Relaxed structures: In0.6875Al0.3125As/GaAs0.25Sb0.75 on AlP0.1875Sb0.8125(110)

Each layer is strained to the substrate's lattice, and an alloy is one quasirandom cell.

Bulk In0.6875Al0.3125As, strained in its (110) plane (5 Al, 16 As and 11 In atoms), relaxed in r2SCAN+rVV10:
32
Lattice="8.532 0 0 0 12.066 0 0 0 8.3393" pbc="T T T"
As 2.142 10.449 0.945
As 6.41 4.535 1.035
As 2.122 4.564 1.044
In 4.283 6.106 1.021
In 8.516 6.099 1.018
As 6.388 10.363 1.044
In 4.286 11.966 1.027
In 8.511 11.974 1.028
As 4.264 1.464 3.128
As 8.43 7.642 3.126
As 0 1.4 3.236
In 2.128 3.007 3.166
In 6.402 2.999 3.168
As 4.369 7.582 3.233
In 2.137 9.035 3.163
Al 6.399 9.039 3.161
As 2.235 4.681 5.211
As 6.296 4.653 5.224
Al 4.284 6.116 5.229
In 8.517 6.098 5.233
As 6.499 10.476 5.213
In 4.284 11.966 5.228
Al 8.515 11.984 5.228
As 2.032 10.563 5.311
As 8.521 1.426 7.188
As 4.266 7.669 7.186
As 4.272 1.491 7.296
In 2.127 3.013 7.259
In 6.403 3.004 7.26
As 0.002 7.731 7.294
Al 2.131 9.048 7.261
Al 6.402 9.043 7.265

Bulk GaAs0.25Sb0.75, strained in its (110) plane (4 As, 16 Ga and 12 Sb atoms), relaxed in r2SCAN+rVV10:
32
Lattice="8.532 0 0 0 12.066 0 0 0 8.4548" pbc="T T T"
Ga 0.098 0.001 1.145
As 2.114 4.503 1.081
Sb 6.415 4.499 1.073
Ga 0.109 5.972 1.057
Ga 4.154 5.95 1.074
As 2.114 10.59 1.074
Sb 6.413 10.591 1.073
Ga 4.164 11.984 1.06
Ga 2.05 3.007 3.083
As 0.062 1.483 3.151
Sb 4.228 1.488 3.152
Ga 6.506 2.88 3.164
Sb 0.047 7.571 3.153
Sb 4.213 7.571 3.154
Ga 6.395 9.019 3.153
Ga 2.129 9.202 3.171
Ga 0.112 0.023 5.191
Sb 2.118 4.505 5.272
Sb 6.418 4.498 5.266
Ga 4.252 6.031 5.27
Ga 0.017 6.055 5.285
As 2.114 10.594 5.265
Sb 6.411 10.587 5.267
Ga 4.15 12.01 5.278
Sb 0.052 1.49 7.412
Sb 4.212 1.488 7.414
Ga 6.401 2.959 7.4
Sb 0.047 7.571 7.417
Sb 4.216 7.57 7.416
Ga 6.412 9.044 7.414
Ga 2.114 9.224 7.397
Ga 2.128 3.097 7.498

A superlattice of the two layers (10 Al, 40 As, 32 Ga, 22 In and 24 Sb atoms), relaxed in r2SCAN:
128
Lattice="8.532 0 0 0 12.066 0 0 0 33.5883" pbc="T T T"
As 6.398 4.403 0.997
As 2.138 10.447 0.959
As 2.134 4.445 1.053
In 4.283 5.985 1.132
In 8.517 5.96 1.065
In 4.288 11.941 1.093
In 8.512 11.94 1.15
As 6.391 10.36 1.176
As 8.429 7.543 3.149
In 2.134 8.945 3.143
As 4.266 1.394 3.214
In 2.132 2.92 3.205
In 6.4 2.924 3.187
Al 6.405 8.951 3.223
As -0.001 1.346 3.348
As 4.371 7.503 3.302
As 2.238 4.61 5.242
As 6.298 4.584 5.244
Al 4.283 6.045 5.295
In 8.522 6.027 5.281
As 6.507 10.388 5.269
As 2.031 10.459 5.326
In 4.283 11.867 5.288
Al 8.522 11.896 5.303
As 8.528 1.342 7.255
As 4.272 1.405 7.347
In 2.131 2.935 7.289
In 6.405 2.92 7.277
As 0.005 7.648 7.35
As 4.267 7.59 7.25
Al 2.131 8.968 7.302
Al 6.406 8.959 7.313
As 2.142 10.366 9.335
As 6.412 4.448 9.399
As 2.126 4.474 9.423
In 4.285 6.019 9.416
In 8.521 6.011 9.412
As 6.391 10.289 9.413
In 4.285 11.887 9.424
In 8.516 11.897 9.437
As 4.271 1.375 11.533
In 2.132 2.914 11.546
In 6.402 2.927 11.542
As 8.426 7.553 11.524
Al 6.404 8.961 11.51
As 8.529 1.319 11.649
As 4.377 7.504 11.622
In 2.136 8.942 11.555
As 2.238 4.612 13.569
As 6.289 4.566 13.61
Al 4.276 6.045 13.62
In 8.518 6.016 13.641
As 6.504 10.382 13.552
In 4.282 11.878 13.637
Al 8.528 11.894 13.639
As 2.035 10.467 13.715
As 0.034 1.353 15.6
In 6.402 2.88 15.633
In 2.127 3.001 15.646
As 4.23 7.565 15.615
Al 6.409 8.918 15.571
As 4.227 1.407 15.71
As 0.033 7.623 15.737
Al 2.121 9.03 15.725
Ga 4.159 6.085 17.639
Sb 6.406 10.606 17.637
Ga 0.094 0.043 17.699
As 2.103 4.632 17.746
Ga 0.101 6.117 17.685
As 2.115 10.597 17.72
Ga 4.161 12.019 17.667
Sb 6.422 4.637 17.787
As 0.066 1.546 19.724
Sb 4.224 1.558 19.749
Ga 2.048 3.099 19.72
Ga 6.509 2.952 19.815
Sb 0.047 7.674 19.808
Sb 4.208 7.662 19.764
Ga 6.391 9.114 19.785
Ga 2.129 9.301 19.852
Ga 0.109 0.114 21.797
Ga 4.15 0.045 21.9
Sb 2.114 4.575 21.919
Sb 6.417 4.561 21.92
Ga 0.011 6.125 21.913
Ga 4.252 6.098 21.868
As 2.116 10.694 21.92
Sb 6.406 10.68 21.9
Sb 0.046 1.57 24.031
Sb 4.213 1.572 24.045
Sb 4.22 7.645 24.02
Sb 0.044 7.653 24.038
Ga 2.116 9.299 24.029
Ga 6.399 3.042 24.061
Ga 2.125 3.172 24.147
Ga 6.41 9.132 24.053
Ga 4.153 6.037 26.147
Ga 0.107 6.057 26.133
Ga 4.162 12.06 26.137
Ga 0.094 0.073 26.215
As 2.112 4.59 26.174
Sb 6.414 4.585 26.18
As 2.113 10.669 26.151
Sb 6.407 10.659 26.191
As 0.065 1.565 28.216
Sb 4.224 1.574 28.222
Ga 2.048 3.098 28.181
Sb 4.205 7.648 28.235
Sb 0.051 7.654 28.226
Ga 2.128 9.291 28.245
Ga 6.507 2.953 28.261
Ga 6.393 9.092 28.293
Ga 4.155 0.029 30.339
Ga 0.103 0.113 30.254
Ga 0.008 6.134 30.347
Ga 4.255 6.092 30.341
As 2.112 10.688 30.326
Sb 2.109 4.573 30.388
Sb 6.421 4.578 30.358
Sb 6.411 10.683 30.407
Sb 0.013 7.675 32.449
Ga 2.125 9.239 32.39
Sb 0.01 1.556 32.479
Sb 4.255 1.569 32.47
Ga 6.403 3.085 32.521
Sb 4.253 7.665 32.454
Ga 2.128 3.105 32.591
Ga 6.405 9.176 32.598
